Relaxed structures from a DFT study of one He atom in amorphous ZrSiO4

They can include metastable forms, forms that only their symmetry keeps from distorting, and reference structures, such as a clean host or a free molecule. Many lattices were held, and may come from another functional. Learned potentials proposed many of the starting structures, and made any amorphous part.

A cell of the film with one added He (1 He, 72 O, 18 Si and 18 Zr atoms), relaxed in r2SCAN+rVV10:
109
Lattice="10.8453 0.2097 0.1719 0.2125 11.2093 -0.0007 0.1742 0.0019 11.5786" pbc="T T T"
O 3.644 1.121 0.217
Zr 3.883 7.857 0.249
O 3.17 9.685 0.391
O 1.203 0.59 0.63
O 9.461 0.936 0.602
He 7.15 3.566 0.832
Zr 10.348 5.32 0.834
Si 2.912 11.218 0.871
Zr 7.133 10.069 0.963
O 6.001 8.46 1.111
O 6.798 0.925 1.201
O 10.199 7.312 1.232
O 10.871 9.955 1.362
Si 10.671 0.361 1.512
O 1.228 4.853 1.489
O 7.908 5.535 1.794
O 5.083 2.55 1.933
Zr 6.162 6.625 1.922
O 4.082 6.949 2.065
Si 10.182 8.674 2.056
O 8.641 9.155 2.425
O 3.108 11.092 2.48
O 9.947 4.535 2.819
O 10.472 0.909 3.02
Zr 6.406 1.323 3.093
Si 4.45 3.474 3.095
Si 8.359 4.604 3.058
O 6.521 10.497 3.106
O 7.58 3.177 3.235
O 2.869 3.35 3.246
O 5.14 4.961 3.165
Zr 1.167 4.355 3.408
O 11.006 8.5 3.464
Si 3.155 10.258 3.846
O 3.641 8.748 3.85
O 6.189 7.467 3.954
Zr 4.107 6.851 4.185
O 7.957 0.75 4.353
O 5.205 2.655 4.39
O 2.339 5.766 4.373
Zr 8.012 9.882 4.379
O 7.944 5.306 4.473
O 1.657 10.193 4.535
O 0.142 2.899 4.584
Si 0.411 9.168 4.63
O 4.131 11.242 4.715
Zr 9.854 1.353 4.892
O 10.004 10.392 5.087
Zr 6.661 3.824 5.243
O 10.667 5.847 5.39
O 8.829 7.973 5.374
O 5.624 5.448 5.73
O 8.555 2.956 5.758
Zr 6.963 6.971 5.823
O 0.483 8.012 5.805
Si 3.56 0.555 6.184
O 2.47 1.765 6.188
O 3.507 7.207 6.177
O 7.18 9.929 6.151
Si 9.909 7.095 6.259
Zr 10.088 4.073 6.368
Zr 1.752 6.25 6.367
O 1.415 4.138 6.661
O 4.881 1.15 6.882
O 8.608 6.049 6.924
O 10.504 1.61 6.966
O 3.172 10.482 6.95
Si 2.261 2.921 7.322
O 6.364 3.27 7.261
O 5.963 7.702 7.288
O 7.768 0.79 7.659
Si 7.486 10.452 7.659
O 10.692 6.784 7.77
Si 5.082 2.429 7.855
O 3.735 3.324 7.864
O 2.424 6.11 8.245
Zr 4.276 7.261 8.221
Si 0.25 1.179 8.296
O 9.364 3.856 8.254
O 8.712 9.64 8.347
Si 2.587 10.216 8.439
O 1.389 2.323 8.545
O 6.12 10.275 8.476
Zr 7.842 2.477 8.637
O 2.483 8.614 8.597
O 1.156 10.955 8.575
O 4.981 5.699 9.149
Zr 9.004 5.785 9.091
O 5.719 1.94 9.243
O 3.737 10.81 9.433
O 9.915 1.624 9.585
Zr 1.172 7.123 9.564
O 8.332 7.501 9.711
O 7.355 4.772 9.763
Si 9.086 8.947 9.781
Si 5.187 10.108 9.761
O 4.893 8.494 9.926
O 10.682 8.771 9.885
Si 5.839 5.097 10.372
O 10.628 5.874 10.354
O 7.804 2.117 10.643
O 5.249 3.764 11.033
O 2.497 7.017 11.011
O 5.948 10.761 11.029
Si 9.378 2.094 11.106
O 8.556 9.742 11.077
Zr 5.591 1.854 11.428
O 9.887 3.524 11.597
O 5.78 6.22 11.564

A cell of the film with one added He (1 He, 72 O, 18 Si and 18 Zr atoms), relaxed in r2SCAN+rVV10:
109
Lattice="10.8453 0.2097 0.1719 0.2125 11.2093 -0.0007 0.1742 0.0019 11.5786" pbc="T T T"
O 3.653 1.157 0.218
Zr 3.895 7.867 0.242
O 3.232 9.707 0.409
O 9.505 0.822 0.478
O 1.223 0.549 0.592
Zr 10.283 5.285 0.81
Si 2.943 11.237 0.871
Zr 7.123 10.083 0.973
O 6.006 8.475 1.148
O 6.792 0.947 1.258
O 10.104 7.27 1.26
O 10.907 9.869 1.276
Si 10.692 0.274 1.439
O 1.161 4.86 1.476
O 7.806 5.415 1.68
Zr 6.137 6.623 1.935
He 9.035 2.392 2.018
O 5.031 2.546 1.976
Si 10.166 8.657 2.038
O 4.075 6.942 2.053
O 8.653 9.212 2.417
O 3.117 11.13 2.487
O 9.858 4.543 2.807
O 10.478 0.794 2.96
Si 8.262 4.601 3.021
Zr 6.317 1.309 3.147
Si 4.396 3.49 3.126
O 6.487 10.487 3.132
O 2.812 3.389 3.246
O 5.093 4.975 3.197
O 7.43 3.215 3.274
Zr 1.107 4.395 3.399
O 11.002 8.517 3.443
O 3.621 8.76 3.827
Si 3.154 10.275 3.843
O 6.157 7.505 3.949
Zr 4.079 6.864 4.192
O 7.958 0.766 4.306
O 5.128 2.681 4.44
O 7.843 5.377 4.393
O 2.308 5.8 4.359
Zr 8.006 9.895 4.375
O 0.136 2.879 4.522
O 1.655 10.206 4.537
Si 0.408 9.175 4.614
O 4.144 11.248 4.72
Zr 9.863 1.341 4.818
O 10.003 10.398 5.089
Zr 6.609 3.874 5.233
O 10.642 5.824 5.346
O 8.812 7.984 5.344
O 8.537 3.001 5.679
O 5.574 5.503 5.737
Zr 6.932 7.007 5.809
O 0.467 8 5.772
Si 3.57 0.557 6.194
O 2.464 1.75 6.192
Si 9.887 7.078 6.209
O 3.477 7.224 6.182
O 7.191 9.977 6.157
Zr 10.072 4.039 6.342
Zr 1.732 6.252 6.361
O 1.413 4.136 6.615
O 4.877 1.168 6.908
O 10.483 1.635 6.906
O 8.58 6.041 6.865
O 3.198 10.472 6.95
Si 2.244 2.924 7.303
O 6.343 3.308 7.261
O 5.937 7.734 7.288
O 7.719 0.869 7.663
O 10.665 6.771 7.728
Si 7.474 10.52 7.664
Si 5.068 2.462 7.864
O 3.707 3.337 7.862
Si 0.218 1.184 8.239
O 9.341 3.87 8.227
O 2.399 6.117 8.247
Zr 4.266 7.264 8.227
O 8.718 9.745 8.36
Si 2.581 10.225 8.431
O 1.338 2.342 8.512
O 6.111 10.317 8.481
O 1.145 10.971 8.52
O 2.47 8.625 8.6
Zr 7.807 2.536 8.675
Zr 9.001 5.817 9.041
O 4.963 5.694 9.171
O 5.693 2.021 9.277
O 3.717 10.829 9.438
O 9.863 1.614 9.513
Zr 1.162 7.135 9.57
O 8.303 7.537 9.604
O 7.362 4.804 9.744
Si 9.067 8.972 9.756
Si 5.177 10.137 9.766
O 4.886 8.519 9.914
O 10.66 8.775 9.863
O 10.591 5.895 10.34
Si 5.864 5.141 10.392
O 7.808 2.159 10.694
O 2.479 7.055 11.018
O 5.95 10.79 11.033
Si 9.403 2.052 11.067
O 5.354 3.823 11.148
O 8.524 9.697 11.085
Zr 5.613 1.891 11.474
O 5.783 6.309 11.537
O 9.972 3.46 11.556

A cell of the film (72 O, 18 Si and 18 Zr atoms), relaxed in r2SCAN+rVV10:
108
Lattice="11.8023 -0.2052 0.0199 -0.2022 11.2894 0.054 0.0179 0.0554 11.0866" pbc="T T T"
Zr 11.606 2.723 0.113
O 4.211 4.359 0.103
O 0.104 8.45 0.099
Si 11.123 9.651 0.086
Zr 6.142 5.477 0.188
O 1.601 5.998 0.345
O 9.704 6.463 0.4
O 3.79 9.186 0.568
Zr 8.112 8.259 0.823
O 9.657 9.515 0.782
O 0.277 10.947 0.816
O 9.962 2.011 0.904
Si 8.383 1.69 1.129
O 1.455 2.073 1.132
O 7.324 6.332 1.585
Si 1.349 0.573 1.731
Si 4.096 4.129 1.696
O 7.747 3.07 1.797
O 0.304 4.271 1.888
Si 1.295 5.621 1.899
Si 9.943 6.149 1.965
O 4.6 2.66 2.082
O 2.805 0.001 2.193
O 8.157 0.509 2.209
O 5.187 5.222 2.159
O 11.564 6.354 2.236
O 2.629 4.485 2.292
O 6.917 8.667 2.445
Zr 3.763 9.398 2.487
O 9.434 4.84 2.733
O 9.383 7.529 2.681
O 1.996 6.814 2.842
O 5.145 10.773 2.906
O 0.522 0.981 3.123
Si 8.28 3.776 3.182
Zr 4.215 1.22 3.328
Zr 1.225 3.139 3.441
Zr 6.236 6.598 3.377
O 4.543 7.785 3.479
O 11.32 9.68 3.523
Zr 7.223 10.445 3.476
Zr 0.358 8.093 3.575
O 7.04 4.512 3.912
O 2.261 9.108 3.929
O 2.745 2.139 4.153
O 8.885 2.7 4.234
Si 8.976 7.915 4.273
O 8.727 9.481 4.319
Si 11.456 11.05 4.36
O 11.473 2.936 4.613
Zr 3.077 6.816 4.716
O 7.678 7.067 4.683
O 10.343 0.566 4.788
O 5.671 1.908 4.829
O 1.805 4.788 4.78
O 4.832 5.661 4.866
O 10.363 7.447 4.978
Si 10.15 2.16 5.122
O 0.972 7.347 5.251
O 6.627 10.902 5.348
O 3.955 11.204 5.285
Zr 5.72 3.96 5.517
O 0.729 11.012 5.523
Si 5.609 0.513 5.75
Zr 2.374 10.015 6.018
O 3.39 8.175 6.278
Si 1.402 4.881 6.354
O 4.168 3.37 6.58
O 10.043 2.439 6.693
O 2.53 6.038 6.776
O 11.716 5.101 6.85
Zr 11.298 7.513 6.862
O 6.949 4.256 6.97
O 1.638 3.484 7.227
O 10.299 9.233 7.206
O 5.56 0.772 7.365
O 1.291 8.641 7.412
Si 2.505 7.51 7.679
Si 3.186 3.248 7.833
O 3.03 10.696 7.767
O 7.687 6.571 7.928
Zr 10.87 3.544 8.136
Si 7.655 4.941 8.257
Si 4.241 0.452 8.355
O 9.127 4.358 8.494
O 6.397 9.014 8.487
O 8.626 11.028 8.534
O 3.447 1.844 8.621
O 10.667 6.864 8.584
Si 9.732 9.841 8.586
O 3.378 4.476 8.832
O 3.729 7.692 8.805
Si 7.498 7.876 8.842
O 1.547 6.718 8.944
O 8.861 8.611 9.332
O 11.472 2.1 9.382
O 6.778 4.697 9.602
O 10.919 10.198 9.635
O 4.839 11.04 9.646
Zr 6.984 11.199 9.632
Zr 3.127 5.946 10.064
Zr 4.997 8.763 10.146
O 11.421 4.5 10.155
Zr 11.591 6.542 10.233
O 6.953 7.345 10.323
O 7.667 1.37 10.812
O 4.677 6.892 10.999
O 6.802 9.795 11.009

A cell of the film with one added He (1 He, 72 O, 18 Si and 18 Zr atoms), relaxed in r2SCAN+rVV10:
109
Lattice="11.8023 -0.2052 0.0199 -0.2022 11.2894 0.054 0.0179 0.0554 11.0866" pbc="T T T"
Zr 11.604 2.728 0.118
O 4.208 4.361 0.1
O 0.092 8.451 0.121
Si 11.104 9.649 0.108
Zr 6.138 5.473 0.184
O 1.601 6.001 0.345
O 9.703 6.46 0.402
O 3.788 9.187 0.558
Zr 8.103 8.247 0.823
O 9.635 9.512 0.792
O 9.96 2.016 0.906
O 0.233 10.946 0.862
Si 8.383 1.691 1.131
O 1.444 2.066 1.138
O 7.322 6.323 1.582
Si 1.333 0.571 1.749
Si 4.093 4.128 1.692
O 7.743 3.067 1.8
O 0.305 4.272 1.889
Si 1.295 5.622 1.898
Si 9.943 6.145 1.967
O 4.598 2.656 2.067
O 2.795 -0.003 2.19
O 8.16 0.508 2.209
O 5.186 5.219 2.157
O 11.563 6.352 2.24
O 2.628 4.485 2.291
O 6.91 8.657 2.444
Zr 3.761 9.395 2.478
O 9.436 4.835 2.733
O 9.382 7.523 2.685
O 1.996 6.816 2.84
O 5.144 10.771 2.89
O 0.523 0.986 3.146
Si 8.28 3.774 3.183
Zr 4.214 1.218 3.316
Zr 1.223 3.141 3.444
Zr 6.234 6.596 3.376
O 4.539 7.782 3.472
O 11.319 9.683 3.549
Zr 7.222 10.44 3.466
Zr 0.355 8.095 3.575
O 7.041 4.514 3.912
O 2.261 9.11 3.925
O 2.751 2.146 4.145
O 8.884 2.699 4.238
Si 8.974 7.912 4.276
O 8.724 9.478 4.315
Si 11.458 11.054 4.383
O 11.471 2.94 4.619
Zr 3.077 6.813 4.712
O 7.674 7.066 4.684
O 10.344 0.569 4.809
O 5.674 1.914 4.813
O 1.804 4.791 4.779
O 4.833 5.661 4.863
O 10.36 7.446 4.984
Si 10.149 2.165 5.13
O 0.972 7.348 5.249
O 6.63 10.906 5.334
O 3.962 11.209 5.267
Zr 5.722 3.96 5.514
O 0.737 11.02 5.54
Si 5.614 0.521 5.734
Zr 2.385 10.014 6.005
O 3.395 8.17 6.27
Si 1.401 4.881 6.354
O 4.167 3.374 6.574
O 10.039 2.45 6.7
O -0.084 5.309 6.834
O 2.53 6.037 6.775
Zr 11.304 7.516 6.864
O 6.953 4.252 6.967
O 1.638 3.482 7.222
O 10.31 9.239 7.214
O 5.576 0.788 7.347
O 1.3 8.645 7.408
Si 2.51 7.511 7.673
O 3.072 10.687 7.739
Si 3.187 3.245 7.828
O 7.687 6.569 7.925
Zr 10.87 3.551 8.142
Si 4.264 0.456 8.336
Si 7.655 4.939 8.256
O 9.127 4.361 8.502
O 6.401 9.013 8.484
O 8.633 11.028 8.537
O 3.451 1.838 8.606
O 10.672 6.869 8.587
Si 9.736 9.84 8.594
O 3.372 4.471 8.831
O 3.736 7.688 8.797
Si 7.499 7.873 8.838
O 1.549 6.725 8.945
O 8.861 8.608 9.333
O 11.477 2.107 9.386
O 6.772 4.694 9.597
O 4.854 11.047 9.635
Zr 6.992 11.195 9.637
O 10.914 10.194 9.654
He 1.943 10.95 10.036
Zr 3.127 5.946 10.06
Zr 4.999 8.762 10.14
O 11.42 4.506 10.159
Zr 11.592 6.547 10.237
O 6.952 7.338 10.317
O 7.667 1.37 10.814
O 4.676 6.892 10.996
O 6.798 9.788 11.01

A cell of the film with one added He (1 He, 72 O, 18 Si and 18 Zr atoms), relaxed in r2SCAN+rVV10:
109
Lattice="11.8023 -0.2052 0.0199 -0.2022 11.2894 0.054 0.0179 0.0554 11.0866" pbc="T T T"
Zr 11.606 2.723 0.112
O 4.211 4.36 0.107
O 0.104 8.45 0.099
Si 11.124 9.65 0.085
Zr 6.141 5.478 0.194
O 1.599 5.998 0.345
O 9.704 6.461 0.399
O 3.79 9.187 0.567
Zr 8.113 8.261 0.821
O 9.658 9.515 0.781
O 0.277 10.949 0.813
O 9.958 2.016 0.898
Si 8.379 1.695 1.122
O 1.456 2.074 1.129
O 7.324 6.334 1.588
Si 1.349 0.574 1.728
Si 4.096 4.13 1.7
O 7.741 3.073 1.792
O 0.303 4.271 1.887
Si 1.295 5.621 1.899
Si 9.943 6.148 1.965
O 4.599 2.661 2.088
O 2.804 0.001 2.192
O 8.152 0.512 2.2
O 5.188 5.222 2.164
O 11.563 6.354 2.238
O 2.628 4.485 2.294
O 6.916 8.671 2.441
Zr 3.763 9.398 2.486
O 9.433 4.839 2.731
O 9.383 7.53 2.679
O 1.997 6.814 2.841
O 5.143 10.775 2.904
O 0.522 0.984 3.12
Si 8.279 3.773 3.178
Zr 4.212 1.22 3.332
Zr 1.224 3.139 3.441
Zr 6.239 6.601 3.381
O 4.544 7.785 3.479
O 11.325 9.683 3.512
Zr 7.221 10.45 3.469
Zr 0.36 8.095 3.573
O 7.045 4.513 3.917
O 2.264 9.108 3.929
O 2.74 2.136 4.157
O 8.882 2.689 4.223
Si 8.979 7.927 4.268
O 8.732 9.493 4.306
Si 11.459 11.049 4.355
O 11.466 2.94 4.606
Zr 3.078 6.816 4.716
O 7.679 7.084 4.683
O 10.348 0.564 4.787
O 5.671 1.909 4.831
O 1.807 4.787 4.782
O 4.836 5.662 4.869
O 10.368 7.464 4.975
Si 10.149 2.157 5.116
O 0.974 7.346 5.25
O 6.629 10.904 5.345
O 3.957 11.203 5.285
Zr 5.72 3.96 5.52
O 0.73 11.007 5.518
Si 5.611 0.513 5.75
He 9.271 5.065 5.653
Zr 2.376 10.014 6.017
O 3.392 8.175 6.277
Si 1.406 4.88 6.357
O 4.166 3.37 6.579
O 10.043 2.439 6.687
O -0.08 5.306 6.836
O 2.534 6.037 6.777
Zr 11.303 7.514 6.861
O 6.941 4.25 6.981
O 1.64 3.482 7.229
O 10.3 9.233 7.205
O 5.562 0.769 7.365
O 1.293 8.641 7.411
Si 2.507 7.51 7.679
Si 3.188 3.247 7.835
O 3.028 10.698 7.765
O 7.687 6.563 7.933
Zr 10.87 3.54 8.135
Si 7.653 4.933 8.266
Si 4.242 0.451 8.354
O 9.125 4.348 8.498
O 6.397 9.01 8.485
O 8.625 11.025 8.532
O 3.45 1.844 8.622
O 10.668 6.863 8.582
Si 9.731 9.839 8.586
O 3.38 4.475 8.833
O 3.73 7.692 8.806
Si 7.498 7.871 8.842
O 1.549 6.718 8.944
O 8.861 8.608 9.332
O 11.472 2.099 9.381
O 6.779 4.692 9.612
O 10.918 10.196 9.634
O 4.839 11.036 9.645
Zr 6.983 11.199 9.628
Zr 3.127 5.946 10.065
Zr 4.998 8.763 10.147
O 11.422 4.499 10.152
Zr 11.59 6.541 10.23
O 6.953 7.343 10.324
O 7.663 1.374 10.804
O 4.676 6.892 11
O 6.803 9.796 11.006

A cell of the film with one added He (1 He, 72 O, 18 Si and 18 Zr atoms), relaxed in r2SCAN+rVV10:
109
Lattice="11.8023 -0.2052 0.0199 -0.2022 11.2894 0.054 0.0179 0.0554 11.0866" pbc="T T T"
He 3.872 1.409 0.044
Zr 11.605 2.726 0.112
O 4.22 4.348 0.119
O 0.108 8.452 0.102
Si 11.126 9.651 0.087
Zr 6.145 5.477 0.191
O 1.603 5.999 0.345
O 9.707 6.464 0.399
O 3.8 9.187 0.566
Zr 8.115 8.259 0.819
O 9.659 9.515 0.781
O 0.278 10.95 0.816
O 9.956 2.015 0.892
Si 8.378 1.695 1.121
O 1.444 2.077 1.151
O 7.328 6.334 1.585
Si 1.341 0.573 1.742
Si 4.1 4.149 1.717
O 7.744 3.075 1.789
O 0.3 4.277 1.883
Si 1.295 5.625 1.899
Si 9.943 6.15 1.965
O 2.799 0.006 2.202
O 8.157 0.514 2.202
O 4.621 2.701 2.155
O 5.175 5.264 2.16
O 11.564 6.357 2.238
O 2.624 4.489 2.296
O 6.915 8.67 2.441
Zr 3.765 9.407 2.485
O 9.434 4.84 2.732
O 9.383 7.531 2.68
O 1.998 6.82 2.838
O 5.144 10.786 2.902
O 0.512 0.978 3.131
Si 8.277 3.778 3.177
Zr 4.205 1.226 3.35
Zr 1.216 3.139 3.436
Zr 6.239 6.613 3.379
O 4.545 7.8 3.488
O 11.316 9.681 3.525
Zr 7.222 10.449 3.467
Zr 0.359 8.096 3.573
O 7.036 4.518 3.904
O 2.261 9.112 3.927
O 2.724 2.132 4.168
O 8.874 2.698 4.23
Si 8.979 7.921 4.271
O 8.728 9.487 4.31
Si 11.45 11.048 4.368
O 11.459 2.943 4.601
Zr 3.079 6.816 4.713
O 7.683 7.074 4.687
O 10.339 0.568 4.797
O 5.672 1.907 4.84
O 1.8 4.791 4.772
O 4.837 5.667 4.866
O 10.366 7.451 4.976
Si 10.143 2.164 5.119
O 0.974 7.349 5.249
O 6.631 10.897 5.342
O 3.957 11.202 5.287
Zr 5.723 3.964 5.514
O 0.723 11.004 5.529
Si 5.615 0.508 5.749
Zr 2.372 10.005 6.012
Si 1.399 4.879 6.346
O 3.39 8.168 6.276
O 4.168 3.389 6.579
O 10.04 2.448 6.689
O 11.716 5.102 6.848
O 2.531 6.03 6.775
Zr 11.3 7.508 6.86
O 6.953 4.255 6.967
O 1.631 3.476 7.209
O 10.299 9.229 7.206
O 5.57 0.761 7.363
O 1.291 8.632 7.412
Si 2.506 7.502 7.678
Si 3.177 3.236 7.821
O 3.038 10.666 7.761
O 7.694 6.566 7.929
Zr 10.871 3.545 8.136
Si 4.245 0.433 8.339
Si 7.656 4.936 8.259
O 9.126 4.351 8.501
O 6.403 9.008 8.483
O 8.63 11.024 8.534
O 3.436 1.82 8.581
O 10.67 6.862 8.585
Si 9.735 9.837 8.587
O 3.733 7.678 8.801
Si 7.503 7.87 8.841
O 3.351 4.442 8.85
O 1.55 6.711 8.945
O 8.865 8.608 9.336
O 11.48 2.104 9.38
O 6.773 4.697 9.6
O 10.922 10.195 9.634
O 4.844 11.021 9.631
Zr 6.985 11.194 9.627
Zr 3.128 5.933 10.063
Zr 4.999 8.757 10.14
O 11.419 4.502 10.154
Zr 11.594 6.543 10.233
O 6.956 7.341 10.322
O 7.657 1.371 10.807
O 4.678 6.885 10.99
O 6.805 9.792 11.005

A cell of the film with one added He (1 He, 72 O, 18 Si and 18 Zr atoms), relaxed in r2SCAN+rVV10:
109
Lattice="11.8023 -0.2052 0.0199 -0.2022 11.2894 0.054 0.0179 0.0554 11.0866" pbc="T T T"
Zr 11.569 2.73 0.116
O 4.19 4.354 0.094
O 0.081 8.452 0.103
Si 11.095 9.649 0.081
Zr 6.116 5.475 0.179
O 1.58 5.993 0.335
O 9.677 6.467 0.387
O 3.757 9.185 0.549
Zr 8.087 8.255 0.809
O 9.627 9.514 0.772
O 0.246 10.955 0.799
O 9.934 2.012 0.916
Si 8.354 1.688 1.126
O 1.428 2.076 1.117
O 7.299 6.328 1.573
Si 1.322 0.575 1.714
Si 4.073 4.124 1.687
O 7.715 3.066 1.792
O 0.279 4.271 1.884
Si 1.272 5.618 1.887
Si 9.917 6.148 1.952
O 4.573 2.653 2.074
O 2.775 -0.002 2.177
O 8.123 0.505 2.203
O 5.167 5.214 2.151
O 11.538 6.353 2.222
O 2.606 4.482 2.283
O 6.889 8.66 2.433
Zr 3.731 9.389 2.47
O 9.41 4.837 2.716
O 9.357 7.526 2.67
O 1.97 6.81 2.83
O 5.113 10.762 2.893
O 0.496 0.982 3.108
Si 8.258 3.773 3.173
Zr 4.186 1.21 3.317
Zr 1.203 3.137 3.434
Zr 6.212 6.595 3.367
O 4.515 7.776 3.463
O 11.292 9.678 3.491
Zr 7.19 10.437 3.463
Zr 0.332 8.092 3.56
O 7.021 4.511 3.906
O 2.239 9.101 3.914
O 2.719 2.132 4.145
O 8.866 2.696 4.223
Si 8.952 7.915 4.261
O 8.702 9.481 4.304
Si 11.433 11.042 4.338
O 11.451 2.935 4.606
Zr 3.05 6.806 4.704
O 7.654 7.068 4.672
O 10.329 0.563 4.784
O 5.648 1.903 4.814
O 1.78 4.785 4.773
O 4.807 5.654 4.853
O 10.341 7.45 4.966
Si 10.13 2.157 5.114
O 0.949 7.347 5.239
O 6.6 10.894 5.336
O 3.931 11.202 5.273
Zr 5.693 3.953 5.501
O 0.712 10.984 5.49
Si 5.586 0.51 5.738
Zr 2.36 10.002 6.002
Si 1.375 4.875 6.348
O 3.371 8.165 6.263
O 4.14 3.365 6.565
O 10.02 2.442 6.685
O 11.691 5.1 6.844
O 2.505 6.032 6.767
Zr 11.279 7.513 6.851
O 6.917 4.254 6.957
O 1.612 3.478 7.218
O 10.278 9.233 7.195
O 5.541 0.772 7.352
O 1.273 8.636 7.402
Si 2.486 7.503 7.669
Si 3.162 3.239 7.82
O 3.029 10.672 7.752
He 0.832 0.645 7.886
O 7.648 6.574 7.911
Zr 10.828 3.553 8.135
Si 7.616 4.945 8.243
Si 4.223 0.444 8.34
O 9.089 4.368 8.485
O 6.372 9.021 8.476
O 8.602 11.024 8.525
O 3.418 1.831 8.601
O 10.65 6.867 8.575
Si 9.706 9.835 8.576
O 3.354 4.465 8.823
O 3.714 7.681 8.791
Si 7.467 7.877 8.828
O 1.529 6.716 8.937
O 8.834 8.604 9.319
O 11.402 2.112 9.39
O 6.74 4.699 9.587
O 10.891 10.186 9.627
O 4.82 11.041 9.638
Zr 6.962 11.196 9.624
Zr 3.107 5.939 10.052
Zr 4.973 8.762 10.136
O 11.392 4.509 10.154
Zr 11.573 6.547 10.225
O 6.922 7.344 10.309
O 7.646 1.368 10.805
O 4.65 6.89 10.995
O 6.776 9.792 11

A cell of the film with one added He (1 He, 72 O, 18 Si and 18 Zr atoms), relaxed in r2SCAN+rVV10:
109
Lattice="11.8023 -0.2052 0.0199 -0.2022 11.2894 0.054 0.0179 0.0554 11.0866" pbc="T T T"
Zr 11.624 2.714 0.12
O 4.245 4.341 0.096
O 0.123 8.444 0.099
Si 11.143 9.644 0.085
Zr 6.17 5.466 0.187
O 1.625 5.993 0.338
O 9.721 6.455 0.401
O 3.803 9.163 0.566
Zr 8.138 8.248 0.824
O 9.678 9.508 0.784
O 0.3 10.944 0.806
O 9.982 1.989 0.904
Si 8.404 1.67 1.139
O 1.479 2.066 1.143
O 7.348 6.319 1.588
Si 1.374 0.558 1.727
Si 4.124 4.117 1.689
O 7.773 3.048 1.812
O 0.329 4.264 1.872
Si 1.317 5.613 1.89
Si 9.96 6.135 1.966
O 4.623 2.648 2.083
O 2.831 -0.014 2.181
O 8.18 0.49 2.221
O 5.213 5.21 2.154
O 11.583 6.341 2.231
O 2.655 4.477 2.28
O 6.94 8.651 2.45
Zr 3.779 9.38 2.485
O 9.453 4.827 2.737
O 9.405 7.518 2.683
O 2.015 6.804 2.836
O 5.164 10.755 2.901
O 0.554 0.96 3.123
Si 8.301 3.762 3.194
Zr 4.236 1.202 3.323
Zr 1.261 3.123 3.417
Zr 6.258 6.583 3.379
O 4.563 7.77 3.479
O 11.332 9.665 3.507
Zr 7.235 10.426 3.482
Zr 0.374 8.08 3.57
O 7.054 4.496 3.916
O 2.275 9.096 3.92
O 2.77 2.123 4.153
O 8.9 2.698 4.263
Si 8.995 7.902 4.276
O 8.744 9.467 4.328
Si 11.474 11.031 4.35
O 11.489 2.942 4.551
Zr 3.094 6.799 4.71
O 7.701 7.049 4.684
O 10.367 0.561 4.77
O 5.683 1.881 4.833
O 1.831 4.776 4.77
O 4.844 5.641 4.858
O 10.385 7.434 4.977
Si 10.196 2.156 5.106
O 0.994 7.338 5.247
O 3.955 11.179 5.275
O 6.623 10.867 5.353
Zr 5.723 3.941 5.514
O 0.733 10.98 5.521
Si 5.606 0.483 5.749
Zr 2.382 9.99 6.014
Si 1.423 4.868 6.342
O 3.407 8.157 6.273
O 4.174 3.346 6.582
O 10.166 2.427 6.68
O -0.06 5.307 6.82
O 2.556 6.018 6.771
He 7.812 1.726 6.917
Zr 11.318 7.494 6.862
O 6.937 4.278 6.967
O 1.643 3.469 7.217
O 10.31 9.213 7.213
O 5.544 0.74 7.361
O 1.307 8.617 7.413
Si 2.524 7.489 7.675
Si 3.188 3.22 7.831
O 3.028 10.664 7.77
O 7.721 6.567 7.932
Zr 10.914 3.545 8.142
Si 7.678 4.936 8.248
Si 4.237 0.423 8.356
O 9.144 4.327 8.45
O 6.421 9.005 8.494
O 8.638 11.011 8.547
O 3.439 1.814 8.617
O 10.686 6.842 8.585
Si 9.749 9.828 8.593
O 3.375 4.442 8.837
O 3.75 7.67 8.8
Si 7.523 7.867 8.849
O 1.568 6.697 8.941
O 8.885 8.599 9.35
O 11.517 2.099 9.387
O 6.819 4.688 9.604
O 10.939 10.191 9.634
O 4.846 11.018 9.648
Zr 6.994 11.181 9.643
Zr 3.149 5.926 10.057
Zr 5.013 8.744 10.147
O 11.425 4.494 10.165
Zr 11.611 6.534 10.234
O 6.974 7.334 10.327
O 7.68 1.352 10.825
O 4.698 6.873 10.994
O 6.814 9.78 11.018
